Relaxed surfaces of LuPaTc2 (Fm-3m)

Miller indices refer to the conventional cell with roughly a = 6.8 Å. A slab's termination, or an adsorbate's site, needn't be the most stable one. Unless it was free, the lattice is the bulk crystal's, which may come from another functional.

A (110) slab (14 Lu, 14 Pa and 28 Tc atoms), relaxed in r2SCAN:
56
Lattice="4.7763 0 0 0 13.5093 0 0 0 29.8288" pbc="T T F"
Lu 0.181 6.048 7.574
Lu 4.629 12.805 7.572
Pa 4.67 2.692 7.737
Pa 0.14 9.447 7.738
Tc 2.842 4.071 7.806
Tc 1.969 10.825 7.807
Tc 2.22 0.995 8.08
Tc 2.591 7.746 8.081
Pa 2.487 6.271 10.028
Pa 2.321 13.027 10.028
Tc 4.713 1.133 10.062
Tc 0.097 7.887 10.06
Lu 2.37 2.855 10.215
Lu 2.438 9.609 10.215
Tc 0.025 4.512 10.258
Tc 0.005 11.268 10.256
Tc 2.436 4.836 12.414
Tc 2.371 11.59 12.412
Pa 4.77 3.142 12.491
Lu 0.066 6.488 12.495
Pa 0.034 9.897 12.489
Lu 4.742 13.242 12.496
Tc 2.361 1.364 12.692
Tc 2.441 8.119 12.691
Tc 4.761 1.76 14.731
Tc 0.038 8.515 14.729
Pa 2.378 0.01 14.873
Lu 2.392 3.388 14.869
Pa 2.434 6.764 14.871
Lu 2.412 10.143 14.866
Tc 0.02 5.015 15.009
Tc 0.014 11.77 15.012
Tc 2.419 5.402 17.053
Tc 2.386 12.159 17.051
Pa 0.018 3.629 17.247
Pa 0.022 10.382 17.244
Lu 4.771 0.281 17.257
Tc 2.391 1.94 17.326
Lu 0.033 7.035 17.254
Tc 2.426 8.693 17.32
Tc 0.001 2.261 19.489
Lu 2.396 3.922 19.525
Tc 0.017 9.014 19.484
Lu 2.405 10.676 19.521
Pa 2.39 0.52 19.725
Tc 4.774 5.633 19.697
Pa 2.408 7.272 19.722
Tc 4.774 12.388 19.701
Tc 2.401 5.799 21.644
Tc 2.395 12.55 21.643
Tc 1.955 2.752 21.969
Pa 0.095 4.082 22.009
Tc 1.963 9.508 21.967
Pa 0.1 10.834 22.004
Lu 4.689 0.73 22.168
Lu 4.701 7.483 22.165

A (111) slab (4 Lu, 4 Pa and 8 Tc atoms), relaxed in r2SCAN with the first 6 atoms held:
16
Lattice="4.7763 0 0 -2.3881 4.1364 0 0 0 30.1243" pbc="T T F"
Tc 2.388 1.379 12.625
Pa 0 0 13.6
Tc 0 2.758 14.575
Lu 2.388 1.379 15.55
Tc 0 0 16.525
Pa 0 2.758 17.5
Lu 0.014 0.008 7.632
Tc 0.026 2.773 8.878
Pa 2.391 1.381 9.62
Tc 0.007 0.004 10.587
Lu 0.003 2.759 11.656
Tc 2.411 1.392 18.388
Lu 2.349 4.114 19.481
Tc -0.296 2.586 20.854
Pa 2.502 1.445 21.621
Tc 0.616 0.356 22.193

A (331) slab (14 Lu, 14 Pa and 28 Tc atoms), relaxed in r2SCAN with the first 22 atoms held:
56
Lattice="9.5525 0 0 2.3881 10.4096 0 0 0 26.3474" pbc="T T F"
Tc 2.388 6.027 11.237
Tc 7.164 6.027 11.237
Pa 4.776 4.383 11.624
Pa 9.553 4.383 11.624
Tc 2.388 2.739 12.011
Tc 7.164 2.739 12.011
Lu 4.776 1.096 12.399
Lu 9.553 1.096 12.399
Tc 4.776 9.862 12.786
Tc 9.553 9.862 12.786
Pa 2.388 8.218 13.174
Pa 7.164 8.218 13.174
Tc 4.776 6.574 13.561
Tc 9.553 6.574 13.561
Lu 2.388 4.931 13.948
Lu 7.164 4.931 13.948
Tc 4.776 3.287 14.336
Tc 9.553 3.287 14.336
Pa 2.388 1.644 14.723
Pa 7.164 1.644 14.723
Tc 0 0 15.111
Tc 4.776 0 15.111
Lu 9.428 0.047 7.783
Tc 4.081 8.376 8.243
Pa 7.099 7.134 8.607
Pa 2.198 7.154 8.574
Tc 9.422 9.152 8.646
Tc 5.249 5.846 8.803
Lu 7.336 3.792 9.125
Lu 2.507 3.855 9.15
Tc 9.657 5.424 9.353
Tc 9.932 1.948 9.73
Pa 2.375 0.568 9.998
Pa 7.032 0.573 10.04
Tc 4.854 2.579 10.035
Tc 2.337 9.291 10.578
Tc 7.076 9.295 10.574
Lu 4.726 7.679 10.887
Lu 9.52 7.698 10.969
Lu 9.585 8.738 15.378
Lu 4.827 8.758 15.46
Tc 2.476 7.141 15.773
Tc 7.216 7.146 15.769
Tc 2.31 3.448 16.313
Pa 4.79 5.459 16.35
Pa 9.685 5.454 16.308
Tc 6.785 4.078 16.618
Tc 7.059 0.602 16.995
Lu 4.658 2.172 17.197
Lu 9.381 2.235 17.223
Tc 1.915 0.18 17.544
Tc 9.683 7.285 17.701
Pa 2.453 9.302 17.74
Pa 7.355 9.283 17.774
Tc 5.472 8.06 18.105
Lu 7.289 5.979 18.564

A (100) slab (10 Lu, 10 Pa and 20 Tc atoms), relaxed in r2SCAN:
40
Lattice="6.7547 0 0 0 6.7547 0 0 0 32.3866" pbc="T T F"
Tc 5.066 1.689 8.288
Tc 5.066 5.066 8.288
Lu 3.23 0 9.449
Pa 6.585 0 9.413
Lu 0.147 3.377 9.449
Pa 3.547 3.377 9.413
Tc 1.689 1.689 11.133
Tc 1.689 5.066 11.133
Tc 5.066 1.689 11.215
Tc 5.066 5.066 11.215
Lu -0.001 0 12.836
Pa 3.364 0 12.793
Pa 0.014 3.377 12.793
Lu 3.378 3.377 12.836
Tc 1.689 1.689 14.503
Tc 5.066 1.689 14.512
Tc 1.689 5.066 14.503
Tc 5.066 5.066 14.512
Lu 3.374 0 16.193
Pa 6.743 0 16.193
Lu 0.003 3.377 16.193
Pa 3.389 3.377 16.193
Tc 1.689 1.689 17.883
Tc 5.066 1.689 17.874
Tc 1.689 5.066 17.883
Tc 5.066 5.066 17.874
Lu -0.001 0 19.551
Pa 3.364 0 19.594
Pa 0.014 3.377 19.594
Lu 3.378 3.377 19.551
Tc 5.066 1.689 21.171
Tc 5.066 5.066 21.171
Tc 1.689 1.689 21.254
Tc 1.689 5.066 21.254
Lu 3.23 0 22.938
Lu 0.147 3.377 22.938
Pa 6.585 0 22.973
Pa 3.547 3.377 22.973
Tc 5.066 1.689 24.099
Tc 5.066 5.066 24.099
